Relaxed surfaces of LiCu3 (P63/mmc)

Miller indices refer to the conventional cell with roughly a = 5.1 Å, c = 16.6 Å. A slab's termination, or an adsorbate's site, needn't be the most stable one. Unless it was free, the lattice is the bulk crystal's, which may come from another functional.

A (0001) slab with H added as an adsorbate (Cu24HLi8), relaxed in RPBE with the first 24 atoms held:
33
Lattice="5.217 0 0 -2.6085 4.518 0 0 0 29.1125" pbc="T T F"
Li 0 3.012 5.457
Cu 1.293 0.746 5.947
Cu 3.924 0.746 5.947
Cu 2.608 3.025 5.947
Li 0 0 8.014
Cu -1.286 2.27 7.983
Cu 1.286 2.27 7.983
Cu 0 4.497 7.983
Cu 0 1.507 10.106
Li 2.608 1.506 10.144
Cu -1.304 3.765 10.106
Cu 1.304 3.765 10.106
Cu 1.288 0.743 12.252
Cu 3.929 0.743 12.252
Li 0 3.012 12.252
Cu 2.608 3.031 12.252
Cu 0 1.507 14.398
Li 2.608 1.506 14.361
Cu -1.304 3.765 14.398
Cu 1.304 3.765 14.398
Li 0 0 16.522
Cu 2.608 0 16.522
Cu -1.304 2.259 16.522
Cu 1.304 2.259 16.522
Li 0 3.003 18.577
Cu 1.333 0.761 18.662
Cu 3.884 0.761 18.662
Cu 2.608 2.973 18.66
Cu 0 1.481 20.703
Cu -1.31 3.753 20.702
Cu 1.31 3.753 20.702
Li 2.608 1.491 21.178
H 0 2.993 21.58

A (0001) slab with H added as an adsorbate (Cu24HLi8), relaxed in RPBE with the first 24 atoms held:
33
Lattice="5.217 0 0 -2.6085 4.518 0 0 0 29.1125" pbc="T T F"
Li 2.608 1.506 5.448
Cu 0 1.522 5.931
Cu -1.291 3.757 5.931
Cu 1.291 3.757 5.931
Cu 1.325 0.765 7.962
Cu 3.892 0.765 7.962
Li 0 3.012 7.997
Cu 2.608 2.989 7.962
Li 0 0 10.09
Cu 2.608 0 10.09
Cu -1.304 2.259 10.09
Cu 1.304 2.259 10.09
Cu 0 1.507 12.214
Cu -1.304 3.765 12.214
Cu 1.304 3.765 12.214
Li 2.608 1.506 12.252
Cu 1.288 0.743 14.361
Cu 3.929 0.743 14.361
Li 0 3.012 14.361
Cu 2.608 3.031 14.361
Cu 0 1.507 16.507
Li 2.608 1.506 16.469
Cu -1.304 3.765 16.507
Cu 1.304 3.765 16.507
Cu -1.279 2.261 18.638
Cu 1.279 2.261 18.638
Cu 0 4.479 18.636
Li 2.608 4.505 18.562
Cu 1.314 0.738 20.686
Cu 3.903 0.738 20.686
Cu 2.608 2.979 20.687
Li 0 2.992 21.159
H 2.608 4.496 21.554

A (0001) slab with H added as an adsorbate (Cu24HLi8), relaxed in RPBE with the first 24 atoms held:
33
Lattice="5.217 0 0 -2.6085 4.518 0 0 0 29.1125" pbc="T T F"
Li 0 3.012 5.457
Cu 1.293 0.746 5.947
Cu 3.924 0.746 5.947
Cu 2.608 3.025 5.947
Li 0 0 8.014
Cu -1.286 2.27 7.983
Cu 1.286 2.27 7.983
Cu 0 4.497 7.983
Cu 0 1.507 10.106
Li 2.608 1.506 10.144
Cu -1.304 3.765 10.106
Cu 1.304 3.765 10.106
Cu 1.288 0.743 12.252
Cu 3.929 0.743 12.252
Li 0 3.012 12.252
Cu 2.608 3.031 12.252
Cu 0 1.507 14.398
Li 2.608 1.506 14.361
Cu -1.304 3.765 14.398
Cu 1.304 3.765 14.398
Li 0 0 16.522
Cu 2.608 0 16.522
Cu -1.304 2.259 16.522
Cu 1.304 2.259 16.522
Cu 1.304 0.765 18.616
Li -0.005 3.013 18.584
Cu 2.597 3.004 18.616
Cu 3.863 0.779 18.717
Cu -1.328 3.776 20.62
Cu -0.019 1.519 20.724
Cu 1.281 3.77 20.723
Li 2.552 1.535 21.19
H 0.916 2.48 21.739

A (0001) slab with OH added as an adsorbate (Cu24HLi8O), relaxed in RPBE with the first 24 atoms held:
34
Lattice="5.217 0 0 -2.6085 4.518 0 0 0 29.1125" pbc="T T F"
Li 2.608 1.506 5.448
Cu 0 1.522 5.931
Cu -1.291 3.757 5.931
Cu 1.291 3.757 5.931
Cu 1.325 0.765 7.962
Cu 3.892 0.765 7.962
Li 0 3.012 7.997
Cu 2.608 2.989 7.962
Li 0 0 10.09
Cu 2.608 0 10.09
Cu -1.304 2.259 10.09
Cu 1.304 2.259 10.09
Cu 0 1.507 12.214
Cu -1.304 3.765 12.214
Cu 1.304 3.765 12.214
Li 2.608 1.506 12.252
Cu 1.288 0.743 14.361
Cu 3.929 0.743 14.361
Li 0 3.012 14.361
Cu 2.608 3.031 14.361
Cu 0 1.507 16.507
Li 2.608 1.506 16.469
Cu -1.304 3.765 16.507
Cu 1.304 3.765 16.507
Li 5.214 0.002 18.572
Cu -1.314 2.29 18.592
Cu -0.031 4.511 18.592
Cu 1.262 2.283 18.75
Cu 3.924 0.747 20.529
Cu 1.306 0.76 20.725
Cu 2.603 3.007 20.725
Li 0.025 2.997 21.342
O -1.339 3.785 22.225
H -1.809 4.056 23.024

A (0001) slab with OH added as an adsorbate (Cu24HLi8O), relaxed in RPBE with the first 24 atoms held:
34
Lattice="5.217 0 0 -2.6085 4.518 0 0 0 29.1125" pbc="T T F"
Li 0 3.012 5.457
Cu 1.293 0.746 5.947
Cu 3.924 0.746 5.947
Cu 2.608 3.025 5.947
Li 0 0 8.014
Cu -1.286 2.27 7.983
Cu 1.286 2.27 7.983
Cu 0 4.497 7.983
Cu 0 1.507 10.106
Li 2.608 1.506 10.144
Cu -1.304 3.765 10.106
Cu 1.304 3.765 10.106
Cu 1.288 0.743 12.252
Cu 3.929 0.743 12.252
Li 0 3.012 12.252
Cu 2.608 3.031 12.252
Cu 0 1.507 14.398
Li 2.608 1.506 14.361
Cu -1.304 3.765 14.398
Cu 1.304 3.765 14.398
Li 0 0 16.522
Cu 2.608 0 16.522
Cu -1.304 2.259 16.522
Cu 1.304 2.259 16.522
Cu 1.296 0.786 18.612
Li -0.004 3.014 18.588
Cu 2.576 3.002 18.612
Cu 3.869 0.778 18.767
Cu -1.299 3.762 20.545
Cu -0.013 1.504 20.74
Cu 1.3 3.778 20.74
Li 2.626 1.496 21.36
O 1.259 2.285 22.237
H 0.788 2.557 23.035

A (0001) slab with OH added as an adsorbate (Cu24HLi8O), relaxed in RPBE with the first 24 atoms held:
34
Lattice="5.217 0 0 -2.6085 4.518 0 0 0 29.1125" pbc="T T F"
Li 2.608 1.506 5.448
Cu 0 1.522 5.931
Cu -1.291 3.757 5.931
Cu 1.291 3.757 5.931
Cu 1.325 0.765 7.962
Cu 3.892 0.765 7.962
Li 0 3.012 7.997
Cu 2.608 2.989 7.962
Li 0 0 10.09
Cu 2.608 0 10.09
Cu -1.304 2.259 10.09
Cu 1.304 2.259 10.09
Cu 0 1.507 12.214
Cu -1.304 3.765 12.214
Cu 1.304 3.765 12.214
Li 2.608 1.506 12.252
Cu 1.288 0.743 14.361
Cu 3.929 0.743 14.361
Li 0 3.012 14.361
Cu 2.608 3.031 14.361
Cu 0 1.507 16.507
Li 2.608 1.506 16.469
Cu -1.304 3.765 16.507
Cu 1.304 3.765 16.507
Cu 2.609 0.011 18.62
Li 0 0.058 18.603
Cu -1.275 2.285 18.637
Cu 1.275 2.284 18.637
Cu 2.608 3.127 20.56
Cu 1.285 0.849 20.715
Cu 3.933 0.85 20.715
Li 0 3.1 21.415
O 2.609 0.189 22.25
H 2.609 0.725 23.053
